Relaxed surfaces of RbNb3Mo2O14 (R-3m)

Miller indices refer to the conventional cell with roughly a = 5.6 Å, c = 36.8 Å. A slab's termination, or an adsorbate's site, needn't be the most stable one. Unless it was free, the lattice is the bulk crystal's, which may come from another functional.

A (0001) slab (4 Mo, 6 Nb, 28 O and 2 Rb atoms), relaxed in r2SCAN:
40
Lattice="5.6454 0 0 0 9.7781 0 0 0 27.9563" pbc="T T F"
Rb 0 0.094 8.091
O 0 3.007 8.29
O 2.823 8.232 8.254
Mo 0 3.278 9.991
Mo 2.823 8.192 9.982
O 1.454 4.171 10.475
O 4.191 4.171 10.475
O 1.358 9.074 10.481
O 4.288 9.074 10.481
O 2.823 6.548 10.621
O 0 1.639 10.702
Nb 2.823 4.854 11.964
Nb 0 9.752 12.018
O 2.823 3.136 12.705
O 0 8.026 12.713
O 1.427 0.701 12.939
O 4.218 0.701 12.939
O 1.405 5.61 12.911
O 4.24 5.61 12.911
Nb 2.823 1.63 13.978
Nb 0 6.519 13.978
O 1.427 2.558 15.017
O 4.218 2.558 15.017
O 1.405 7.428 15.046
O 4.24 7.428 15.046
O 0 5.011 15.243
O 2.823 0.124 15.251
Nb 0 3.286 15.939
Nb 2.823 8.184 15.992
O 0 1.62 17.255
O 2.823 6.49 17.335
O 1.358 3.963 17.476
O 4.288 3.963 17.476
O 1.454 8.866 17.482
O 4.191 8.866 17.482
Mo 2.823 4.845 17.974
Mo 0 9.759 17.966
O 0 0.253 19.666
O 2.823 4.805 19.702
Rb 0 3.165 19.865

A (0001) slab (2 Mo, 3 Nb, 14 O and 1 Rb atoms), relaxed in r2SCAN with the first 9 atoms held:
20
Lattice="5.6454 0 0 -2.8227 4.889 0 0 0 27.6655" pbc="T T F"
Nb 0 0 11.977
O 1.422 0.821 12.845
O 4.223 0.821 12.845
O 2.823 3.246 12.845
Nb 2.823 1.63 13.978
O 2.823 0.013 15.111
O 1.422 2.438 15.111
O 4.223 2.438 15.111
Nb 0 3.259 15.979
Rb 0 0 8.084
O 0 3.259 8.089
Mo 0 3.259 9.857
O 0 1.57 10.364
O -1.463 4.104 10.364
O 1.463 4.104 10.364
O 0 1.686 17.307
O -1.363 4.046 17.307
O 1.363 4.046 17.307
Mo 0 0 17.919
O 0 0 19.599
